Relaxed crystal structures

Fe13Ge2 (C2/m), relaxed in r2SCAN:
{"group": "C2/m", "cell": {"a": 18.446, "b": 4.079, "c": 4.756, "beta": 92.51}, "sites": [["Fe", "2a", 0, 0, 0], ["Ge", "4i", 0.1349, 0, 0.9314], ["Fe", "4i", 0.2693, 0, 0.8684], ["Fe", "4i", 0.4014, 0, 0.7957], ["Fe", "4i", 0.534, 0, 0.7329], ["Fe", "4i", 0.6679, 0, 0.6602], ["Fe", "4i", 0.7993, 0, 0.5931], ["Fe", "4i", 0.9345, 0, 0.5398]]}
